Relaxed structures: amorphous SiO2/HfO2 with an oxide layer of 50% Ba and 50% Mo

Each slab has the added oxide between SiO2 below and HfO2 above. Learned potentials melted, quenched and relaxed it. DFT then relaxed only its middle, for up to 12 steps.

A slab (Ba4Hf24Mo4O112Si24), relaxed in r2SCAN:
168
Lattice="10.5 0 0 0 10.5 0 0 0 30" pbc="T T F"
O 1.223 1.496 5.209
O 0.797 4.043 5.202
O 8.543 4.627 5.178
O 10.306 6.548 5.199
O 5.775 4.204 5.438
O 3.434 2.932 5.493
O 0.224 9.252 5.537
Si 10.056 5 5.682
Si 1.808 2.898 5.817
Si 1.114 0.074 5.99
Si 7.151 4.893 6.002
O 6.842 6.506 6.034
O 2.092 7.518 6.03
O 2.669 10.062 6.043
Si 0.482 7.724 6.082
O 4.549 8.046 6.34
Si 4.738 3.371 6.396
Si 3.081 8.616 6.677
Si 5.918 7.465 6.971
O 5.706 2.26 7.166
O 10.038 4.964 7.313
O 0.391 0.531 7.358
O 7.397 4.171 7.448
O 8.363 1.619 7.543
O 1.788 3.089 7.455
O 6.677 8.809 7.452
O 4.088 4.281 7.592
O 0.072 7.45 7.657
Si 7.131 2.637 7.933
Si 9.507 0.617 8.165
O 2.691 8.867 8.243
Si 2.647 4.184 8.327
O 1.87 5.605 8.317
Si 0.286 5.98 8.338
O 5.611 6.534 8.263
O 8.942 9.605 8.27
Si 7.537 9.067 8.798
O 7.081 2.821 9.54
O 9.888 1.214 9.605
O 6.794 10.279 9.621
O 2.802 3.42 9.739
Si 3.388 8.982 9.699
O 10.222 6.178 9.833
Si 5.823 6.973 9.808
O 7.287 7.771 9.79
O 4.525 7.907 10.038
O 4.116 10.395 10.044
O 9.608 3.834 10.502
O 2.096 8.604 10.652
Si 9.881 2.251 10.823
Si 5.623 10.489 10.752
Si 10.415 5.127 11.04
O 5.742 5.865 10.962
Si 7.057 2.575 11.132
O 5.831 1.528 11.308
Si 2.189 3.299 11.26
O 1.467 4.794 11.281
O 0.884 2.236 11.424
O 8.488 1.909 11.642
O 6.745 3.811 12.137
O 5.731 9.621 12.066
O 3.265 2.968 12.337
O 10.334 9.097 12.309
Mo 1.486 8.683 12.37
Si 6.164 5.333 12.459
O 9.973 5.751 12.483
O 2.414 9.977 12.974
O 7.267 6.274 13.115
O 1.719 7.007 13.199
Ba 7.633 8.805 13.39
Ba 4.436 1.289 13.619
O 5.012 5.188 13.637
Si 0.626 5.831 13.666
O 1.175 4.292 13.837
O 8.809 0.943 14.68
O 0.768 9.407 14.944
O 2.042 1.833 15.038
O 10.473 6.315 15.04
Si 1.4 3.369 15.178
Ba 8.237 5.14 15.161
O 5.916 8.803 15.255
Hf 4.28 5.071 15.471
O 3.457 9.841 15.461
O 4.969 3.066 15.626
O 10.363 3.197 15.755
Mo 1.725 10.484 15.842
O 3.861 7.128 15.942
O 2.432 4.382 15.986
Si 4.567 8.642 16.051
Mo 9.157 1.633 16.189
O 7.799 2.879 16.481
O 0.375 0.947 16.693
O 5.523 5.085 17.084
Ba 1.364 6.779 17.186
Hf 5.901 3.083 17.337
O 8.47 0.444 17.354
O 1.882 9.586 17.461
O 4.616 9.197 17.608
O 8.651 5.694 17.772
O 4.278 3.356 18.64
O 6.384 1.538 18.74
O 10.065 3.731 18.831
O 10.199 9.058 19.006
O 3.246 0.81 19.138
O 7.026 4.071 19.089
O 3.408 6.36 19.115
O 6.512 6.693 19.052
Hf 5.148 10.403 19.077
O 10.399 1.116 19.203
O 6.914 9.406 19.16
Mo 8.953 5.017 19.326
Hf 5.144 5.252 19.291
Hf 1.431 10.33 19.341
Hf 8.648 10.359 19.338
O 0.067 6.138 19.59
Hf 3.502 2.496 20.421
Hf 6.775 7.844 20.538
O 1.675 8.554 20.519
O 4.872 8.952 20.519
Hf 0.023 2.559 20.593
Hf 6.823 2.6 20.59
O 1.759 3.496 20.576
Hf 3.487 7.622 20.592
Hf 10.155 7.782 20.594
O 8.389 1.1 20.928
O 8.699 3.664 20.877
O 5.112 3.761 20.907
O 8.488 6.336 20.907
O 8.554 8.898 20.928
O 5.152 1.123 20.984
O 1.519 0.939 21.096
O 5.084 6.396 21.113
O 3.316 2.173 22.672
O 6.821 2.173 22.673
O 10.309 2.176 22.678
O 3.325 7.428 22.678
O 6.82 7.426 22.681
O 10.319 7.428 22.686
O 3.32 4.899 22.863
O 6.819 4.898 22.872
O 10.316 4.902 22.876
O 3.315 10.148 22.872
O 6.819 10.145 22.874
O 10.314 10.148 22.878
Hf 1.565 0.765 23.161
Hf 5.068 0.761 23.155
Hf 8.565 0.765 23.162
Hf 1.57 6.018 23.162
Hf 5.069 6.017 23.16
Hf 8.567 6.018 23.168
Hf 3.317 3.43 24.254
Hf 6.816 3.425 24.259
Hf 10.315 3.43 24.262
Hf 3.318 8.679 24.265
Hf 6.817 8.678 24.268
Hf 10.317 8.681 24.272
O 1.565 2.138 24.629
O 5.068 2.134 24.624
O 8.563 2.135 24.635
O 1.575 7.386 24.637
O 5.068 7.384 24.638
O 8.566 7.385 24.644
O 1.57 4.578 24.684
O 5.064 4.576 24.685
O 8.565 4.577 24.692
O 1.566 9.829 24.692
O 5.067 9.827 24.688
O 8.565 9.829 24.696

A slab (Ba4Hf24Mo4O112Si24), relaxed in r2SCAN:
168
Lattice="10.5 0 0 0 10.5 0 0 0 30" pbc="T T F"
O 5.078 5.465 5.211
O 4.267 8.167 5.157
O 4.216 2.88 5.286
O 3.462 0.288 5.4
O 9.48 2.924 5.597
O 6.843 3.628 5.65
O 1.594 2.156 5.68
Si 5.203 6.975 5.836
O 1.657 8.867 5.796
Si 5.261 3.991 5.911
O 6.788 7.422 5.939
Si 3.259 9.254 5.907
O 10.28 0.239 6.033
Si 3.172 1.799 5.957
O 8.656 5.58 6.12
Si 0.085 1.847 6.229
Si 8.335 3.964 6.224
O 9.494 8.159 6.169
Si 0.212 9.227 6.52
Si 8.275 7.118 6.601
O 4.516 6.729 7.276
O 4.916 3.97 7.523
O 3.715 9.208 7.478
O 3.427 1.845 7.568
O 0.013 2.103 7.83
O 8.313 3.641 7.805
O 0.502 9.185 8.138
O 8.092 7.309 8.221
Si 3.869 7.798 8.276
Si 4.4 2.756 8.496
Si 9.313 2.744 8.698
O 2.362 7.375 8.704
O 5.733 1.923 8.891
Si 1.066 8.169 9.28
O 8.327 1.644 9.385
O 10.364 7.122 9.598
O 4.759 8.008 9.572
Si 8.748 7.048 9.695
O 3.642 3.121 9.873
O 10.136 3.508 9.872
Si 6.888 2.047 9.993
O 8.349 5.613 10.324
O 6.891 3.526 10.634
O 1.362 9.021 10.631
O 2.748 0.734 10.739
O 5.799 5.912 10.68
O 8.162 8.106 10.79
Si 4.734 7.115 10.924
Si 3.059 2.276 11.127
Si 7.056 5.048 11.108
O 6.508 1.093 11.24
Si 0.096 3.342 11.411
O 3.358 6.506 11.364
O 1.699 3.023 11.611
Si 2.087 10.044 11.66
O 9.705 2.083 11.985
O 5.341 8.148 12.027
O 9.175 9.924 12.202
O 4.221 2.164 12.321
O 10.252 4.667 12.255
Si 8.58 8.428 12.321
Si 5.728 1.53 12.574
O 1.028 0.345 12.662
O 3.042 9.379 12.731
Si 9.968 0.694 12.755
O 7.164 5.075 12.768
O 9.597 7.247 12.852
Si 5.789 8.947 13.328
O 5.619 0.107 13.367
O 7.384 8.547 13.428
O 6.515 2.605 13.486
Ba 2.814 7.01 13.559
Mo 9.674 5.606 13.87
Si 7.175 3.985 14.042
O 9.512 0.879 14.336
O 8.793 3.92 14.284
O 0.749 5.489 14.605
O 5.001 8.475 14.643
Ba 3.465 0.174 14.952
O 8.784 6.323 15.193
O 1.126 8.412 15.276
O 6.444 4.524 15.4
O 1.426 1.889 15.463
Mo 10.332 1.286 15.917
O 6.526 2.006 16.227
O 7.647 10.001 16.176
Ba 6.703 7.376 16.252
O 2.717 6.723 16.539
Ba 1.849 4.23 16.669
O 0.073 10.378 16.804
Mo 1.612 8.042 16.874
O 9.676 2.546 17.005
Mo 6.708 0.492 17.211
O 2.578 9.564 17.213
O 4.985 10.403 17.244
Hf 6.088 3.759 17.345
O 4.281 2.958 17.352
O 5.288 5.628 17.754
O 0.199 7.338 17.814
O 7.353 2.013 18.489
O 7.959 7.528 18.639
O 0.115 4.512 18.74
O 7.982 4.649 18.75
O 7.072 10.101 18.833
O 2.67 7.875 18.942
O 2.431 1.088 19.015
O 2.899 4.589 19.031
Hf 3.74 9.821 18.97
Hf 9.341 2.858 19.114
Hf 9.42 6.228 19.054
Hf 4.142 6.374 19.248
O 9.881 1.016 19.313
Hf 3.849 2.585 19.322
O 5.139 8.345 19.29
O 5.563 3.606 19.603
O 4.992 0.905 19.885
Hf 6.947 8.083 20.224
Hf 6.97 0.973 20.338
Hf 1.001 0.904 20.484
Hf 1.477 4.571 20.494
Hf 6.91 4.687 20.542
O 5.697 6.28 20.53
O 0.333 6.371 20.497
Hf 1.492 8.053 20.61
O 0.287 9.544 20.636
O 0.291 2.903 20.669
O 8.005 2.809 20.881
O 8.236 6.315 20.887
O 2.904 9.691 20.88
O 2.862 2.936 21.017
O 2.891 6.269 20.994
O 7.8 9.763 21.061
O 1.665 1.045 22.611
O 6.914 1.042 22.612
O 1.664 4.543 22.613
O 6.912 4.544 22.613
O 1.664 8.044 22.611
O 6.915 8.04 22.611
O 4.192 1.044 22.812
O 9.444 1.041 22.811
O 4.192 4.547 22.811
O 9.442 4.538 22.812
O 4.193 8.044 22.81
O 9.443 8.041 22.809
Hf 3.082 2.795 23.096
Hf 8.331 2.789 23.097
Hf 3.081 6.296 23.096
Hf 8.332 6.29 23.096
Hf 3.082 9.793 23.096
Hf 8.333 9.792 23.096
Hf 0.42 1.039 24.199
Hf 5.667 1.042 24.199
Hf 0.418 4.538 24.199
Hf 5.667 4.544 24.2
Hf 0.417 8.04 24.198
Hf 5.67 8.042 24.198
O 1.716 2.791 24.569
O 4.522 2.796 24.624
O 6.962 2.792 24.568
O 9.774 2.789 24.624
O 1.716 6.294 24.57
O 4.525 6.296 24.623
O 6.966 6.295 24.571
O 9.775 6.29 24.621
O 1.716 9.791 24.569
O 4.524 9.792 24.623
O 6.964 9.795 24.568
O 9.774 9.79 24.623

A slab (Ba4Hf24Mo4O112Si24), relaxed in r2SCAN:
168
Lattice="10.5 0 0 0 10.5 0 0 0 31" pbc="T T F"
O 6.141 0.869 5.486
O 4.824 8.987 5.607
O 6.362 3.542 5.713
O 5.346 5.989 5.664
O 8.602 1.873 5.773
O 3.577 0.885 6.106
Si 7.016 2.098 6.113
Si 4.957 0.007 6.214
O 0.947 1.643 6.247
O 10.083 3.88 6.236
O 1.465 5.712 6.34
O 9.335 6.486 6.297
Si 5.143 7.518 6.274
Si 9.977 2.309 6.582
Si 5.979 4.816 6.642
Si 10.425 5.354 6.792
O 6.708 7.78 6.754
Si 2.174 0.802 6.927
O 1.809 9.721 6.899
O 3.753 7.246 7.137
Si 7.979 6.825 7.172
O 7.331 5.355 7.361
Si 2.366 6.455 7.491
O 6.782 2.084 7.725
O 5.356 10.391 7.812
O 5.014 4.557 7.923
O 1.222 7.476 8.036
O 9.706 1.882 8.128
Si 1.21 9.049 8.246
O 10.347 5.186 8.408
O 2.41 1.189 8.523
O 8.545 7.534 8.492
O 10.334 9.829 8.521
Si 6.513 0.741 8.582
O 2.702 5.34 8.618
O 7.905 10.429 8.601
Si 9.359 0.531 8.962
Si 4.13 4.897 9.239
O 2.09 9.398 9.608
Si 2.42 0.473 9.947
Si 10.435 4.846 10.014
O 6.107 1.206 10.069
O 4.542 6.242 10.056
Si 8.447 7.029 10.076
O 4.086 3.654 10.234
O 10.436 3.292 10.423
O 9.046 5.572 10.406
O 9.388 0.906 10.51
O 6.911 6.855 10.546
O 3.782 0.391 10.797
O 1.158 5.508 10.876
O 1.389 1.137 10.963
O 9.129 8.093 11.105
Si 10.438 1.903 11.296
Si 5.563 6.441 11.289
Si 5.165 1.008 11.352
Si 4.312 3.813 11.849
O 5.391 5.039 12.136
O 4.962 2.369 12.218
O 5.26 7.702 12.291
O 5.789 10.372 12.311
Si 1.754 5.404 12.414
O 2.892 4.158 12.522
Ba 1.943 9.205 12.633
O 10.176 1.916 12.823
O 2.534 6.725 12.835
Si 8.987 7.929 12.754
Si 6.044 8.943 13.008
O 8.76 6.373 13.134
O 7.602 8.717 13.181
O 0.545 5.029 13.415
O 10.248 8.542 13.495
O 3.335 0.663 14.077
Si 9.655 5.457 14.192
O 5.258 9.041 14.459
O 8.891 4.261 14.833
Ba 8.831 1.825 14.937
Ba 4.01 6.569 15.056
Mo 4.556 0.181 15.181
O 5.814 1.333 15.169
O 1.938 8.519 15.233
O 10.096 6.591 15.329
Mo 0.26 8.268 15.759
O 9.837 9.72 15.79
O 6.187 5.667 16.578
O 3.836 0.017 16.807
O 3.058 5.658 17.175
O 5.177 8.101 17.352
O 0.545 4.325 17.48
O 0.394 7.89 17.523
O 8.934 2.215 17.558
O 8.019 7.583 17.697
Mo 6.397 6.861 17.808
O 6.53 0.059 18.174
Mo 2.029 4.881 18.351
Hf 4.749 9.935 18.583
Hf 9.376 3.866 18.66
Hf 8.132 0.922 18.889
O 9.409 9.945 18.875
Hf 9.571 8.058 19.102
O 2.99 3.689 19.153
O 6.242 6.153 19.439
O 9.049 5.792 19.609
O 1.548 6.079 19.602
O 4.267 0.86 19.838
O 7.93 2.879 19.764
O 0.146 3.298 19.926
O 4.408 8.492 19.902
O 7.988 8.184 20.59
O 0.417 8.152 20.672
O 7.663 0.628 20.897
O 0.84 0.723 20.914
Hf 7.708 6.169 21.168
Hf 0.864 6.202 21.543
O 6.939 4.445 21.636
Hf 0.804 2.579 21.664
Hf 7.62 2.583 21.736
Ba 4.246 4.371 21.67
Hf 4.194 0.732 21.765
O 1.611 4.445 21.779
Hf 4.298 8.152 21.816
Hf 7.66 9.486 22.037
Hf 0.802 9.641 21.958
O 2.898 9.68 22.075
O 5.593 9.735 22.143
O 5.788 1.942 22.345
O 9.45 6.399 22.303
O 2.597 6.959 22.291
O 5.962 6.979 22.258
O 2.686 1.952 22.362
O 9.472 2.22 22.398
O 9.47 9.845 22.619
O 0.734 3.114 23.998
O 4.228 3.116 23.996
O 7.736 3.113 23.995
O 0.733 8.363 23.993
O 4.228 8.366 23.993
O 7.736 8.364 23.99
O 0.737 0.587 24.187
O 4.236 0.591 24.187
O 7.737 0.589 24.188
O 0.738 5.836 24.189
O 4.235 5.84 24.188
O 7.738 5.838 24.182
Hf 2.486 1.708 24.48
Hf 5.987 1.706 24.479
Hf 9.488 1.705 24.48
Hf 2.486 6.957 24.479
Hf 5.988 6.955 24.474
Hf 9.488 6.955 24.475
Hf 0.737 4.37 25.582
Hf 4.236 4.373 25.579
Hf 7.738 4.372 25.575
Hf 0.736 9.619 25.577
Hf 4.235 9.622 25.577
Hf 7.737 9.618 25.576
O 5.985 3.081 25.947
O 2.484 8.33 25.948
O 5.986 8.329 25.942
O 9.486 8.327 25.945
O 2.487 0.272 26.006
O 5.986 0.27 26.005
O 9.487 0.268 26.007
O 2.485 3.08 25.952
O 9.487 3.078 25.95
O 2.489 5.523 26.009
O 5.989 5.521 26.002
O 9.485 5.521 26.004

A slab (Ba4Hf24Mo4O112Si24), relaxed in r2SCAN:
168
Lattice="10.5 0 0 0 10.5 0 0 0 30" pbc="T T F"
O 1.266 4.502 5.093
O 0.423 7.21 5.201
O 9.204 5.132 5.27
O 2.024 1.841 5.418
O 6.231 4.824 5.458
O 7.524 7.031 5.526
O 1.295 9.807 5.486
O 9.134 9.117 5.641
O 6.347 9.361 5.607
Si 0.225 5.643 5.657
O 3.734 3.728 5.802
Si 2.143 3.384 5.922
Si 7.704 5.474 5.864
Si 0.193 8.676 5.926
O 3.873 10.435 6.01
Si 7.675 8.526 6.088
Si 2.305 0.413 6.152
Si 4.957 4.532 6.486
Si 5.14 9.681 6.683
O 4.251 5.845 7.125
O 0.579 5.734 7.251
O 7.866 5.01 7.413
O 4.654 8.32 7.422
O 1.551 3.405 7.464
O 0.396 8.59 7.518
O 2.048 0.667 7.735
O 5.615 3.677 7.703
O 7.579 8.41 7.713
O 5.914 10.472 7.884
O 7.849 2.363 8.152
Si 7.139 3.821 8.232
Si 4.088 7.032 8.212
Si 1.022 4.642 8.375
O 2.556 7.418 8.562
Si 7.001 9.549 8.708
Si 1.189 8.236 8.866
O 8.208 10.497 9.25
Si 2.434 0.28 9.294
O 10.184 4.676 9.338
O 2.184 4.84 9.511
O 4.85 6.542 9.516
Si 7.856 1.554 9.582
O 0.179 7.32 9.729
O 1.41 9.596 9.687
O 3.884 10.082 9.695
O 7.075 4.349 9.764
O 6.268 8.939 10.014
O 2.36 1.635 10.134
O 6.316 1.582 10.134
Si 10.14 5.954 10.38
O 8.78 2.088 10.788
Si 4.88 9.397 10.77
O 8.623 6.237 10.857
Si 7.393 5.184 11.111
Si 4.676 6.537 11.13
Si 2.107 4.872 11.16
O 4.361 8.079 11.534
Si 5.725 1.492 11.643
O 0.699 5.599 11.573
O 3.428 5.665 11.632
O 6.093 5.977 11.647
Si 2.78 2.011 11.679
O 4.394 2.364 11.748
O 2.061 3.449 11.907
O 5.364 10.421 11.932
O 7.91 4.161 12.223
Si 8.39 2.609 12.329
O 0.052 10.239 12.343
Ba 8.311 9.479 12.617
O 2.441 0.829 12.66
O 6.958 1.779 12.656
O 9.468 2.363 13.415
O 7.469 7.271 13.807
Mo 0.935 0.154 13.854
O 1.792 9.291 14.495
O 1.305 1.591 14.813
O 9.693 10.234 14.845
O 4.707 5.99 15.001
O 7.409 4.784 15.183
Ba 10.492 3.757 15.329
Mo 7.776 6.832 15.453
O 9.467 6.411 15.636
O 5.012 3.068 15.726
O 7.585 1.956 15.953
O 7.957 8.582 16.115
Mo 6.638 3.472 16.15
Hf 8.689 0.256 16.467
Ba 4.127 0.605 16.541
O 2.375 5.828 16.539
Mo 4.14 6.447 16.541
O 3.886 8.183 16.676
O 6.462 6.711 16.844
Ba 0.982 8.203 16.845
O 10.114 1.579 16.957
O 1.844 0.091 17.27
O 2.022 2.769 17.363
Si 1.091 1.446 17.641
O 6.757 10.302 17.633
O 6.695 4.025 17.798
O 9.429 9.6 17.935
O 0.164 4.517 18.074
O 4.327 5.396 18.1
Hf 7.417 8.308 18.227
Hf 2.176 4.609 18.307
O 8.444 6.677 18.774
O 4.936 1.747 19.044
O 5.752 7.544 19.18
O 0.749 1.324 19.261
O 1.353 6.307 19.329
Hf 6.31 5.518 19.438
Hf 6.458 0.522 19.539
O 8.334 1.514 19.499
Hf 9.754 5.358 19.64
Hf 9.651 10.332 19.84
O 2.578 3.552 20.024
O 7.857 9.391 19.963
O 7.951 4.402 20.066
O 0.624 9.077 20.151
O 5.155 4.348 20.385
O 5.182 9.817 20.382
Hf 4.529 2.585 20.767
O 10.236 3.678 20.843
Hf 1.263 2.32 20.941
Hf 1.297 7.473 20.939
Hf 8.41 2.743 21.084
Hf 5.069 8.013 21.103
O 6.479 1.781 21.316
O 6.409 6.519 21.349
O 3.249 7.203 21.285
O 9.983 1.172 21.447
O 10.159 6.424 21.356
O 2.989 1.398 21.452
O 1.31 4.76 23.025
O 4.813 4.752 23.028
O 8.31 4.755 23.025
O 1.305 10.006 23.024
O 4.811 10.003 23.03
O 8.302 10.006 23.028
O 1.31 2.03 23.226
O 4.811 2.027 23.233
O 8.308 2.031 23.229
O 1.308 7.283 23.21
O 4.807 7.277 23.218
O 8.305 7.28 23.215
Hf 3.058 0.916 23.52
Hf 6.559 0.913 23.521
Hf 10.057 0.916 23.514
Hf 3.056 6.163 23.508
Hf 6.557 6.161 23.508
Hf 10.057 6.165 23.503
Hf 1.31 3.502 24.611
Hf 4.812 3.498 24.615
Hf 8.312 3.502 24.613
Hf 1.306 8.747 24.604
Hf 4.808 8.744 24.608
Hf 8.306 8.745 24.607
O 6.561 2.348 25.049
O 3.059 2.35 25.047
O 10.061 2.35 25.042
O 3.057 4.79 24.98
O 6.562 4.789 24.983
O 10.059 4.791 24.976
O 3.055 7.595 25.034
O 6.557 7.593 25.035
O 10.058 7.595 25.03
O 3.053 10.034 24.982
O 6.556 10.033 24.988
O 10.053 10.036 24.979

A slab (Ba4Hf24Mo4O112Si24), relaxed in r2SCAN:
168
Lattice="10.5 0 0 0 10.5 0 0 0 30" pbc="T T F"
O 4.432 2.27 5.126
O 1.666 3.479 5.242
O 6.175 0.134 5.411
O 7.003 2.709 5.543
O 9.395 3.806 5.47
O 8.606 9.774 5.795
Si 5.783 1.675 5.853
Si 3.135 2.977 5.859
O 7.207 5.324 6.086
O 6.801 7.912 6.067
O 0.163 8.031 6.117
Si 0.353 3.848 6.194
Si 7.929 3.869 6.196
Si 7.053 9.508 6.237
O 0.58 0.2 6.351
O 3.737 4.37 6.424
Si 10.016 9.482 6.534
O 2.503 6.864 6.57
O 0.433 5.36 6.811
O 2.725 1.775 6.864
Si 6.63 6.561 6.973
Si 0.928 6.899 7.024
Si 3.577 5.791 7.169
O 0.365 2.667 7.341
O 5.041 6.431 7.261
Si 1.262 1.297 7.354
O 5.627 1.62 7.487
O 8.175 3.65 7.783
O 6.676 9.743 7.81
O 9.646 9.429 8.102
O 7.392 6.573 8.417
Si 6.426 0.661 8.545
O 2.892 5.455 8.601
O 0.65 7.372 8.579
O 1.536 0.612 8.782
O 7.923 1.244 8.807
Si 8.163 2.813 9.149
Si 10.174 8.489 9.293
O 5.643 0.428 9.905
Si 8.079 6.424 9.876
O 9.518 2.832 10.043
O 6.935 3.497 10.002
Si 3.17 4.86 10.042
O 2.62 3.344 10.105
O 8.91 7.825 10.113
O 9.182 5.289 10.185
Si 1.528 0.109 10.331
O 4.746 4.876 10.305
O 0.279 9.519 10.411
Si 6.163 4.592 10.948
O 6.918 6.047 10.94
O 2.772 9.782 10.922
Si 9.522 4.014 11.167
O 2.424 5.738 11.173
O 1.431 1.444 11.266
Si 5.384 0.783 11.462
O 4.202 1.878 11.514
Si 2.699 2.461 11.487
O 0.329 4.399 11.964
O 6.777 1.405 12.061
O 4.945 9.938 12.232
O 8.5 3.528 12.317
O 6.037 3.947 12.447
Si 1.744 4.979 12.443
Si 3.315 9.73 12.522
Ba 8.845 9.385 12.634
O 2.624 3.59 12.688
Si 7.173 2.789 12.89
O 2.976 8.261 13.132
O 2.746 0.413 13.404
O 1.672 6.034 13.636
O 6.743 7.701 13.576
O 0.328 8.436 13.719
O 9.205 1.254 14.015
Si 1.706 7.676 14.013
O 7.016 2.514 14.454
O 1.17 3.643 14.903
O 7.609 9.84 14.854
Ba 4.879 4.152 15.147
Mo 6.037 8.16 15.084
O 5.117 9.731 15.076
O 7.803 5.274 15.213
Ba 1.29 1.038 15.308
Mo 8.151 0.904 15.439
O 4.688 7.048 15.51
O 1.966 7.652 15.601
Mo 1.249 4.683 16.281
O 2.889 5.353 16.415
O 10.244 5.652 16.436
O 9.471 0.423 16.495
O 7.101 7.791 16.465
O 6.644 1.212 16.709
O 3.594 2.068 16.674
Hf 4.521 0.221 16.755
O 9.177 3.195 16.833
Mo 8.169 4.705 16.772
O 2.847 9.675 16.904
O 6.6 3.935 17.137
Ba 10.123 8.251 17.134
Hf 3.288 7.633 17.171
O 1.256 3.514 17.628
O 5.063 9.011 17.928
O 8.174 6.055 18.131
O 4.793 6.475 18.325
O 1.737 6.967 18.31
O 4.81 1.052 18.614
O 1.341 1.334 18.561
Hf 6.661 2.237 18.647
Hf 6.548 7.771 18.617
O 8.179 8.866 18.556
O 8.484 1.177 18.689
Hf 3.17 2.541 18.72
Hf 10.065 2.527 18.855
O 5.084 3.5 19.231
O 8.061 3.569 19.379
O 2.789 4.352 19.561
O 10.412 4.362 19.662
O 10.284 9.491 19.873
Hf 4.652 5.348 19.962
Hf 1.412 5.846 19.953
O 3.038 9.384 19.99
Hf 8.386 10.202 20.024
Hf 1.416 0.025 20.115
Hf 8.59 5.358 20.078
Hf 4.798 10.243 20.156
O 6.644 6.313 20.317
O 6.427 9.071 20.261
O 6.594 1.231 20.473
O 3.131 1.485 20.512
O 10.087 6.688 20.527
O 10.22 1.537 20.587
O 3.177 6.613 20.621
O 1.381 0.198 22.171
O 4.883 0.202 22.171
O 8.389 0.198 22.172
O 1.38 5.448 22.172
O 8.389 5.449 22.172
O 4.879 5.451 22.17
O 1.381 2.726 22.367
O 4.877 2.729 22.364
O 8.378 2.726 22.369
O 1.377 7.976 22.371
O 4.877 7.978 22.367
O 8.374 7.975 22.37
Hf 3.128 1.615 22.654
Hf 6.627 1.617 22.656
Hf 10.129 1.613 22.655
Hf 3.126 6.866 22.656
Hf 6.625 6.865 22.657
Hf 10.126 6.863 22.657
Hf 1.38 4.2 23.756
Hf 4.878 4.201 23.755
Hf 8.381 4.2 23.756
Hf 8.378 9.45 23.756
Hf 1.378 9.451 23.757
Hf 4.878 9.451 23.756
O 3.128 0.245 24.127
O 6.63 0.245 24.126
O 10.13 0.243 24.129
O 3.128 5.496 24.129
O 6.629 5.494 24.126
O 10.13 5.494 24.131
O 3.13 3.054 24.181
O 6.626 3.055 24.18
O 10.13 3.054 24.178
O 3.128 8.305 24.182
O 6.624 8.304 24.184
O 10.125 8.303 24.181
